Relaxed structures from a DFT study of Ti(cyclo[CCHCHCHCH])Cp adsorbed on Si-terminated C49-TiSi2(021) (axes a < c < b)

They can include metastable forms and reference structures, such as a clean host or a free molecule. Learned potentials proposed many of the starting structures, and made any amorphous part.

A slab (10 C, 9 H, 84 Si and 43 Ti atoms), relaxed in rev-vdW-DF2 with the first 70 atoms held:
146
Lattice="14.5656 0 0 -6.4782 13.0456 0 0 0 27.5" pbc="T T F"
Si 7.088 1.365 6
Si 4.082 3.228 6
Si 1.076 5.092 6
Si -1.93 6.956 6
Si 9.629 8.819 6
Si 6.623 10.683 6
Si 3.616 12.547 6
Si 0.186 0.299 6.371
Si 11.745 2.163 6.371
Si 8.739 4.027 6.371
Si 5.732 5.89 6.371
Si 2.726 7.754 6.371
Si -0.28 9.618 6.371
Si -3.286 11.481 6.371
Ti 4.557 0.638 7.026
Ti 1.551 2.502 7.026
Ti -1.455 4.365 7.026
Ti 10.104 6.229 7.026
Ti 7.098 8.092 7.026
Ti 4.091 9.956 7.026
Ti 1.085 11.82 7.026
Ti 9.312 1.595 7.299
Ti 6.306 3.459 7.299
Ti 3.3 5.322 7.299
Ti 0.293 7.186 7.299
Ti -2.713 9.05 7.299
Ti 8.846 10.913 7.299
Ti 5.84 12.777 7.299
Si 2.124 0.07 7.954
Si -0.882 1.933 7.954
Si 10.677 3.797 7.954
Si 7.671 5.661 7.954
Si 4.665 7.524 7.954
Si 1.658 9.388 7.954
Si -1.348 11.252 7.954
Si 6.78 0.868 8.325
Si 3.774 2.732 8.325
Si 0.768 4.595 8.325
Si -2.238 6.459 8.325
Si 9.321 8.323 8.325
Si 6.315 10.186 8.325
Si 3.309 12.05 8.325
Si 10.971 0.914 9.162
Si 7.964 2.778 9.162
Si 4.958 4.641 9.162
Si 1.952 6.505 9.162
Si -1.054 8.369 9.162
Si -4.061 10.232 9.162
Si 7.499 12.096 9.162
Si 1.062 1.712 9.533
Si 12.621 3.576 9.533
Si 9.615 5.44 9.533
Si 6.608 7.303 9.533
Si 3.602 9.167 9.533
Si 0.596 11.031 9.533
Si -2.41 12.894 9.533
Ti 8.439 0.187 10.188
Ti 5.433 2.051 10.188
Ti 2.427 3.915 10.188
Ti -0.579 5.778 10.188
Ti -3.586 7.642 10.188
Ti 7.974 9.506 10.188
Ti 4.967 11.369 10.188
Ti 13.194 1.145 10.46
Ti 10.188 3.008 10.46
Ti 7.182 4.872 10.46
Ti 4.176 6.736 10.46
Ti 1.169 8.599 10.46
Ti -1.837 10.463 10.46
Ti -4.843 12.326 10.46
Si 2.995 1.481 11.135
Si -0.006 3.341 11.136
Si 11.547 5.2 11.128
Si 8.554 7.054 11.117
Si 5.531 8.922 11.12
Si 2.514 10.799 11.117
Si -0.477 12.655 11.127
Si 10.638 0.379 11.516
Si 7.626 2.232 11.519
Si 4.623 4.104 11.524
Si 1.619 5.965 11.524
Si -1.392 7.822 11.518
Si -4.392 9.695 11.517
Si 7.185 11.59 11.499
Si 0.265 0.428 12.329
Si 11.817 2.283 12.325
Si 8.812 4.133 12.32
Si -0.218 9.73 12.319
Si -3.211 11.598 12.325
Si 5.806 6.011 12.358
Si 2.803 7.875 12.353
Si 4.975 1.283 12.778
Si 1.965 3.168 12.826
Si -1.06 5.027 12.783
Si 10.538 6.878 12.788
Si 7.536 8.714 12.776
Si 4.454 10.627 12.776
Si 1.475 12.498 12.787
Ti 9.347 1.66 13.338
Ti 6.337 3.514 13.348
Ti 3.336 5.383 13.35
Ti 0.329 7.239 13.346
Ti -2.67 9.109 13.338
Ti 8.887 10.965 13.356
Ti 5.869 12.837 13.356
Ti 2.504 0.674 13.596
Ti -0.508 2.543 13.598
Ti 11.054 4.404 13.597
Ti 8.086 6.256 13.56
Ti 5.049 8.145 13.578
Ti 2.007 10.026 13.558
Ti -0.971 11.859 13.595
Si 6.395 10.318 14.211
Si 3.887 2.797 14.325
Si 0.787 4.725 14.33
Si 9.437 8.402 14.332
Si 3.327 12.188 14.333
Si 6.84 0.978 14.361
Si -2.164 6.562 14.361
Si 0.127 0.204 14.649
Si 11.677 2.057 14.643
Si 8.68 3.915 14.64
Si -0.354 9.516 14.64
Si -3.35 11.373 14.643
Si 5.734 5.74 14.708
Si 2.591 7.694 14.7
C 5.687 9.175 15.63
H 2.935 4.552 16.094
H 7.524 7.974 16.172
H 3.81 10.297 16.199
Ti 4.491 7.26 16.451
C 6.595 8.439 16.496
C 4.639 9.665 16.512
C 3.283 5.233 16.866
H 1.514 6.572 17.154
H 5.296 4.393 17.377
C 2.528 6.296 17.431
C 4.526 5.14 17.552
C 6.114 8.48 17.807
C 4.903 9.241 17.817
C 3.299 6.856 18.476
C 4.529 6.137 18.554
H 6.602 8.041 18.672
H 4.305 9.478 18.693
H 2.983 7.661 19.132
H 5.317 6.299 19.283

A slab (10 C, 9 H, 84 Si and 43 Ti atoms), relaxed in rev-vdW-DF2 with the first 70 atoms held:
146
Lattice="14.5656 0 0 -6.4782 13.0456 0 0 0 27.5" pbc="T T F"
Si 7.088 1.365 6
Si 4.082 3.228 6
Si 1.076 5.092 6
Si -1.93 6.956 6
Si 9.629 8.819 6
Si 6.623 10.683 6
Si 3.616 12.547 6
Si 0.186 0.299 6.371
Si 11.745 2.163 6.371
Si 8.739 4.027 6.371
Si 5.732 5.89 6.371
Si 2.726 7.754 6.371
Si -0.28 9.618 6.371
Si -3.286 11.481 6.371
Ti 4.557 0.638 7.026
Ti 1.551 2.502 7.026
Ti -1.455 4.365 7.026
Ti 10.104 6.229 7.026
Ti 7.098 8.092 7.026
Ti 4.091 9.956 7.026
Ti 1.085 11.82 7.026
Ti 9.312 1.595 7.299
Ti 6.306 3.459 7.299
Ti 3.3 5.322 7.299
Ti 0.293 7.186 7.299
Ti -2.713 9.05 7.299
Ti 8.846 10.913 7.299
Ti 5.84 12.777 7.299
Si 2.124 0.07 7.954
Si -0.882 1.933 7.954
Si 10.677 3.797 7.954
Si 7.671 5.661 7.954
Si 4.665 7.524 7.954
Si 1.658 9.388 7.954
Si -1.348 11.252 7.954
Si 6.78 0.868 8.325
Si 3.774 2.732 8.325
Si 0.768 4.595 8.325
Si -2.238 6.459 8.325
Si 9.321 8.323 8.325
Si 6.315 10.186 8.325
Si 3.309 12.05 8.325
Si 10.971 0.914 9.162
Si 7.964 2.778 9.162
Si 4.958 4.641 9.162
Si 1.952 6.505 9.162
Si -1.054 8.369 9.162
Si -4.061 10.232 9.162
Si 7.499 12.096 9.162
Si 1.062 1.712 9.533
Si 12.621 3.576 9.533
Si 9.615 5.44 9.533
Si 6.608 7.303 9.533
Si 3.602 9.167 9.533
Si 0.596 11.031 9.533
Si -2.41 12.894 9.533
Ti 8.439 0.187 10.188
Ti 5.433 2.051 10.188
Ti 2.427 3.915 10.188
Ti -0.579 5.778 10.188
Ti -3.586 7.642 10.188
Ti 7.974 9.506 10.188
Ti 4.967 11.369 10.188
Ti 13.194 1.145 10.46
Ti 10.188 3.008 10.46
Ti 7.182 4.872 10.46
Ti 4.176 6.736 10.46
Ti 1.169 8.599 10.46
Ti -1.837 10.463 10.46
Ti -4.843 12.326 10.46
Si 2.993 1.473 11.128
Si 0.001 3.328 11.117
Si 11.543 5.194 11.12
Si 8.526 7.072 11.118
Si 5.534 8.928 11.128
Si 2.529 10.799 11.136
Si -0.471 12.659 11.135
Si 10.635 0.376 11.524
Si 7.632 2.238 11.524
Si 4.62 4.095 11.519
Si 1.621 5.968 11.517
Si -1.368 7.863 11.499
Si -4.394 9.697 11.517
Si 7.159 11.55 11.518
Si 0.259 0.405 12.319
Si 5.794 6.003 12.32
Si 2.801 7.871 12.325
Si -0.2 9.746 12.329
Si -3.216 11.601 12.325
Si 11.819 2.285 12.353
Si 8.814 4.146 12.357
Si 4.949 1.299 12.779
Si 1.984 3.151 12.788
Si -1.017 4.987 12.776
Si 10.466 6.898 12.777
Si 7.486 8.77 12.788
Si 4.508 10.604 12.782
Si 1.498 12.486 12.827
Ti 9.349 1.654 13.349
Ti 6.341 3.51 13.348
Ti 3.342 5.382 13.338
Ti 8.88 10.978 13.338
Ti 5.871 12.832 13.346
Ti 0.333 7.238 13.357
Ti -2.684 9.109 13.356
Ti 2.5 0.677 13.596
Ti -0.467 2.529 13.559
Ti 11.061 4.416 13.578
Ti 8.019 6.297 13.559
Ti 5.04 8.132 13.596
Ti 2.038 9.993 13.598
Ti -0.976 11.861 13.597
Si -2.157 6.588 14.213
Si 6.79 0.998 14.326
Si 0.882 4.674 14.333
Si 9.34 8.461 14.332
Si 3.417 12.122 14.33
Si 3.847 2.834 14.361
Si 6.374 10.297 14.361
Si 0.126 0.187 14.64
Si 5.659 5.788 14.64
Si 2.662 7.645 14.643
Si -0.34 9.522 14.649
Si -3.356 11.375 14.643
Si 11.749 2.014 14.7
Si 8.602 3.96 14.707
C 11.699 5.446 15.631
H 8.803 0.91 16.089
H -1.028 4.262 16.201
H 9.807 6.557 16.173
Ti 10.514 3.522 16.451
C -1.963 4.723 16.512
C 10.636 5.932 16.497
C 9.243 1.533 16.862
H 11.234 0.562 17.183
H 7.577 2.951 17.343
C 10.525 1.343 17.446
C 8.59 2.604 17.533
C 12.105 4.769 17.818
C 10.886 5.517 17.808
C 10.661 2.29 18.487
C 9.464 3.065 18.544
H -1.983 4.337 18.693
H 10.274 5.758 18.673
H 11.512 2.376 19.155
H 9.242 3.845 19.264

A slab (10 C, 9 H, 84 Si and 43 Ti atoms), relaxed in rev-vdW-DF2 with the first 70 atoms held:
146
Lattice="14.5656 0 0 -6.4782 13.0456 0 0 0 27.5" pbc="T T F"
Si 7.088 1.365 6
Si 4.082 3.228 6
Si 1.076 5.092 6
Si -1.93 6.956 6
Si 9.629 8.819 6
Si 6.623 10.683 6
Si 3.616 12.547 6
Si 0.186 0.299 6.371
Si 11.745 2.163 6.371
Si 8.739 4.027 6.371
Si 5.732 5.89 6.371
Si 2.726 7.754 6.371
Si -0.28 9.618 6.371
Si -3.286 11.481 6.371
Ti 4.557 0.638 7.026
Ti 1.551 2.502 7.026
Ti -1.455 4.365 7.026
Ti 10.104 6.229 7.026
Ti 7.098 8.092 7.026
Ti 4.091 9.956 7.026
Ti 1.085 11.82 7.026
Ti 9.312 1.595 7.299
Ti 6.306 3.459 7.299
Ti 3.3 5.322 7.299
Ti 0.293 7.186 7.299
Ti -2.713 9.05 7.299
Ti 8.846 10.913 7.299
Ti 5.84 12.777 7.299
Si 2.124 0.07 7.954
Si -0.882 1.933 7.954
Si 10.677 3.797 7.954
Si 7.671 5.661 7.954
Si 4.665 7.524 7.954
Si 1.658 9.388 7.954
Si -1.348 11.252 7.954
Si 6.78 0.868 8.325
Si 3.774 2.732 8.325
Si 0.768 4.595 8.325
Si -2.238 6.459 8.325
Si 9.321 8.323 8.325
Si 6.315 10.186 8.325
Si 3.309 12.05 8.325
Si 10.971 0.914 9.162
Si 7.964 2.778 9.162
Si 4.958 4.641 9.162
Si 1.952 6.505 9.162
Si -1.054 8.369 9.162
Si -4.061 10.232 9.162
Si 7.499 12.096 9.162
Si 1.062 1.712 9.533
Si 12.621 3.576 9.533
Si 9.615 5.44 9.533
Si 6.608 7.303 9.533
Si 3.602 9.167 9.533
Si 0.596 11.031 9.533
Si -2.41 12.894 9.533
Ti 8.439 0.187 10.188
Ti 5.433 2.051 10.188
Ti 2.427 3.915 10.188
Ti -0.579 5.778 10.188
Ti -3.586 7.642 10.188
Ti 7.974 9.506 10.188
Ti 4.967 11.369 10.188
Ti 13.194 1.145 10.46
Ti 10.188 3.008 10.46
Ti 7.182 4.872 10.46
Ti 4.176 6.736 10.46
Ti 1.169 8.599 10.46
Ti -1.837 10.463 10.46
Ti -4.843 12.326 10.46
Si 2.994 1.481 11.136
Si -0.006 3.34 11.136
Si 11.547 5.2 11.128
Si 8.554 7.055 11.117
Si 5.531 8.922 11.12
Si 2.514 10.799 11.118
Si -0.478 12.655 11.128
Si 10.637 0.379 11.516
Si 7.625 2.232 11.518
Si 4.622 4.103 11.524
Si 1.619 5.965 11.524
Si -1.392 7.822 11.519
Si -4.392 9.695 11.517
Si 7.185 11.59 11.499
Si 0.265 0.428 12.329
Si 11.816 2.282 12.325
Si 8.812 4.132 12.319
Si -0.218 9.73 12.32
Si -3.211 11.598 12.325
Si 5.807 6.013 12.353
Si 2.802 7.873 12.358
Si 4.974 1.285 12.782
Si 1.964 3.168 12.827
Si -1.063 5.027 12.78
Si 10.538 6.878 12.788
Si 7.537 8.715 12.777
Si 4.454 10.625 12.777
Si 1.473 12.497 12.788
Ti 9.346 1.659 13.338
Ti 6.337 3.514 13.346
Ti 3.337 5.381 13.349
Ti 0.329 7.238 13.349
Ti -2.67 9.109 13.338
Ti 8.887 10.965 13.356
Ti 5.869 12.836 13.356
Ti 2.504 0.675 13.598
Ti -0.51 2.543 13.598
Ti 11.053 4.404 13.596
Ti 8.087 6.256 13.559
Ti 5.049 8.144 13.579
Ti 2.007 10.024 13.559
Ti -0.972 11.859 13.596
Si 6.396 10.316 14.212
Si 3.883 2.803 14.329
Si 0.779 4.725 14.327
Si 9.436 8.401 14.333
Si 3.327 12.188 14.332
Si 6.84 0.979 14.361
Si -2.166 6.561 14.361
Si 0.126 0.204 14.649
Si 11.676 2.057 14.643
Si 8.68 3.915 14.64
Si -0.354 9.515 14.64
Si -3.351 11.373 14.643
Si 5.737 5.741 14.699
Si 2.592 7.687 14.709
C 5.687 9.174 15.631
H 2.801 4.632 16.092
H 7.528 7.992 16.198
H 3.795 10.283 16.174
Ti 4.506 7.249 16.452
C 6.593 8.452 16.511
C 4.625 9.659 16.498
C 3.242 5.256 16.864
H 5.237 4.29 17.179
C 4.527 5.069 17.445
H 1.574 6.669 17.351
C 2.588 6.325 17.538
C 6.098 8.499 17.817
C 4.877 9.245 17.808
C 4.664 6.015 18.486
C 3.465 6.787 18.547
H 6.577 8.069 18.692
H 4.267 9.485 18.674
H 5.517 6.103 19.151
H 3.243 7.567 19.269

A slab (84 Si and 42 Ti atoms), relaxed in rev-vdW-DF2 with the first 70 atoms held:
126
Lattice="14.5656 0 0 -6.4782 13.0456 0 0 0 22.5" pbc="T T F"
Si 7.088 1.365 6
Si 4.082 3.228 6
Si 1.076 5.092 6
Si -1.93 6.956 6
Si 9.629 8.819 6
Si 6.623 10.683 6
Si 3.616 12.547 6
Si 0.186 0.299 6.371
Si 11.745 2.163 6.371
Si 8.739 4.027 6.371
Si 5.732 5.89 6.371
Si 2.726 7.754 6.371
Si -0.28 9.618 6.371
Si -3.286 11.481 6.371
Ti 4.557 0.638 7.026
Ti 1.551 2.502 7.026
Ti -1.455 4.365 7.026
Ti 10.104 6.229 7.026
Ti 7.098 8.092 7.026
Ti 4.091 9.956 7.026
Ti 1.085 11.82 7.026
Ti 9.312 1.595 7.299
Ti 6.306 3.459 7.299
Ti 3.3 5.322 7.299
Ti 0.293 7.186 7.299
Ti -2.713 9.05 7.299
Ti 8.846 10.913 7.299
Ti 5.84 12.777 7.299
Si 2.124 0.07 7.954
Si -0.882 1.933 7.954
Si 10.677 3.797 7.954
Si 7.671 5.661 7.954
Si 4.665 7.524 7.954
Si 1.658 9.388 7.954
Si -1.348 11.252 7.954
Si 6.78 0.868 8.325
Si 3.774 2.732 8.325
Si 0.768 4.595 8.325
Si -2.238 6.459 8.325
Si 9.321 8.323 8.325
Si 6.315 10.186 8.325
Si 3.309 12.05 8.325
Si 10.971 0.914 9.162
Si 7.964 2.778 9.162
Si 4.958 4.641 9.162
Si 1.952 6.505 9.162
Si -1.054 8.369 9.162
Si -4.061 10.232 9.162
Si 7.499 12.096 9.162
Si 1.062 1.712 9.533
Si 12.621 3.576 9.533
Si 9.615 5.44 9.533
Si 6.608 7.303 9.533
Si 3.602 9.167 9.533
Si 0.596 11.031 9.533
Si -2.41 12.894 9.533
Ti 8.439 0.187 10.188
Ti 5.433 2.051 10.188
Ti 2.427 3.915 10.188
Ti -0.579 5.778 10.188
Ti -3.586 7.642 10.188
Ti 7.974 9.506 10.188
Ti 4.967 11.369 10.188
Ti 13.194 1.145 10.461
Ti 10.188 3.008 10.461
Ti 7.182 4.872 10.461
Ti 4.176 6.736 10.461
Ti 1.169 8.599 10.461
Ti -1.837 10.463 10.461
Ti -4.843 12.326 10.461
Si 2.995 1.476 11.139
Si -0.01 3.339 11.139
Si 11.549 5.203 11.139
Si 8.543 7.067 11.139
Si 5.536 8.931 11.139
Si 2.53 10.794 11.139
Si -0.476 12.658 11.139
Si 10.633 0.369 11.521
Si 7.626 2.232 11.521
Si 4.62 4.096 11.522
Si 1.614 5.96 11.522
Si -1.393 7.823 11.521
Si -4.399 9.687 11.521
Si 7.161 11.551 11.521
Si 0.257 0.415 12.321
Si 11.816 2.278 12.322
Si 8.81 4.142 12.321
Si 5.804 6.006 12.322
Si 2.798 7.869 12.322
Si -0.209 9.733 12.321
Si -3.215 11.597 12.322
Si 4.966 1.298 12.812
Si 1.96 3.162 12.814
Si -1.046 5.025 12.811
Si 10.514 6.889 12.814
Si 7.507 8.753 12.813
Si 4.501 10.617 12.813
Si 1.494 12.48 12.813
Ti 9.351 1.657 13.339
Ti 6.344 3.52 13.339
Ti 3.338 5.385 13.339
Ti 0.331 7.248 13.339
Ti -2.674 9.112 13.339
Ti 8.885 10.976 13.339
Ti 5.878 12.839 13.339
Ti 2.499 0.674 13.608
Ti -0.508 2.538 13.608
Ti 11.052 4.401 13.608
Ti 8.046 6.265 13.608
Ti 5.039 8.129 13.608
Ti 2.033 9.992 13.608
Ti -0.974 11.856 13.608
Si 6.845 0.974 14.363
Si 3.841 2.837 14.363
Si 0.832 4.702 14.363
Si -2.17 6.563 14.363
Si 9.387 8.429 14.363
Si 6.38 10.292 14.363
Si 3.374 12.156 14.363
Si 0.122 0.196 14.638
Si 11.681 2.06 14.639
Si 8.675 3.923 14.638
Si 5.668 5.787 14.638
Si 2.662 7.651 14.638
Si -0.344 9.515 14.638
Si -3.351 11.378 14.638
